Relaxed structures: C2/c Ta2O5(110) on Fm-3m BaO(100)

2 cells of Ta2O5(110) on 5 of BaO(100), with [001] along [001]; the film is strained by +4.2% and −0.5% in the plane and −1.2% along its normal. The learned potential PET-MAD placed the film on the substrate, for up to three pairs of terminations. DFT then relaxed up to 6 Å on each side of the interface, with the rest of the substrate held and the rest of the film rigid, and the same atoms of each slab alone.

The strained slab of C2/c Ta2O5(110) alone (80 O and 32 Ta atoms), relaxed in r2SCAN+rVV10:
112
Lattice="3.9007 3.9007 0 -11.702 7.8013 0 0 0 30.24" pbc="T T F"
O -4.5 3.443 6.565
O -10.351 7.343 6.565
O -1.539 1.119 6.653
O -7.389 5.02 6.653
Ta -2.919 2.352 7.105
Ta -8.77 6.252 7.105
O 0.493 2.528 7.565
O -5.358 6.428 7.565
Ta 0.163 0.538 7.748
O -1.892 3.68 7.717
Ta -5.689 4.438 7.748
O -7.743 7.58 7.717
O 0.235 5.312 8.464
O -5.617 9.212 8.464
O -2.476 6.815 8.613
O -8.327 10.716 8.613
Ta -0.273 3.478 8.996
Ta -6.124 7.379 8.996
O -4.25 4.641 9.07
O -10.101 8.542 9.07
O -0.952 1.63 9.44
O -6.803 5.53 9.44
O 1.26 3.367 10.137
Ta -3.042 5.646 10.137
O -4.59 7.267 10.137
Ta -8.893 9.547 10.137
O -1.63 4.449 10.18
O -7.481 8.349 10.18
O -3.2 2.194 11.149
O -9.051 6.095 11.149
Ta 2.202 4.922 11.171
O -2.145 7.206 11.228
Ta -3.649 8.823 11.171
O -7.996 11.107 11.228
O -3.921 5.084 11.892
O -9.772 8.985 11.892
O -0.567 2.08 12.174
O -6.418 5.981 12.174
Ta -4.401 3.046 12.374
Ta -10.252 6.946 12.374
O 1.533 3.891 12.666
O -4.318 7.792 12.666
O -1.105 5.358 13.119
O -6.956 9.259 13.119
Ta 0.926 2.306 13.414
Ta -4.925 6.207 13.414
O -2.907 3.27 13.613
O -8.758 7.17 13.613
O -5.402 4.166 13.894
O -11.253 8.067 13.894
O -3.29 5.933 14.529
O -9.141 9.834 14.529
O -0.284 3.14 14.669
Ta -1.782 4.322 14.657
O -6.135 7.041 14.669
Ta -7.633 8.222 14.657
Ta 3.456 3.604 15.583
O 1.96 4.785 15.571
Ta -2.395 7.505 15.583
O -3.891 8.686 15.571
O -0.886 5.891 15.712
O -6.737 9.791 15.712
O -2.672 3.757 16.345
O -8.523 7.658 16.345
O 0.683 0.753 16.627
O -5.168 4.654 16.627
Ta 0.749 5.619 16.828
Ta -5.102 9.52 16.828
O -3.068 6.465 17.119
O -8.919 10.366 17.119
O 0.144 4.031 17.572
O -5.707 7.932 17.572
Ta -3.676 4.88 17.867
Ta -9.527 8.78 17.867
O -1.657 1.942 18.066
O -7.508 5.843 18.066
O -4.153 2.839 18.347
O -10.004 6.74 18.347
O -2.03 4.628 19.017
O -7.881 8.529 19.017
O 0.97 1.841 19.076
Ta -0.534 3.007 19.067
O -4.881 5.742 19.076
Ta -6.385 6.908 19.067
O 3.309 3.483 20.064
O 0.41 4.561 20.106
Ta -1.134 6.193 20.113
O -2.542 7.384 20.064
O -5.441 8.462 20.106
Ta -6.985 10.094 20.113
O -1.274 2.393 20.802
O -7.125 6.294 20.802
O -3.827 3.311 21.168
O -9.678 7.211 21.168
Ta 1.937 4.444 21.253
Ta -3.914 8.344 21.253
O -1.69 5.018 21.64
O -7.541 8.919 21.64
O 1.447 2.601 21.763
O -4.404 6.502 21.763
O -0.354 0.318 22.533
Ta -2.386 3.491 22.483
O -6.205 4.219 22.533
Ta -8.237 7.392 22.483
O 1.168 5.41 22.664
O -4.683 9.311 22.664
Ta 0.689 1.654 23.111
Ta -5.162 5.554 23.111
O -0.675 2.896 23.579
O -6.526 6.796 23.579
O -3.584 4.492 23.675
O -9.435 8.392 23.675
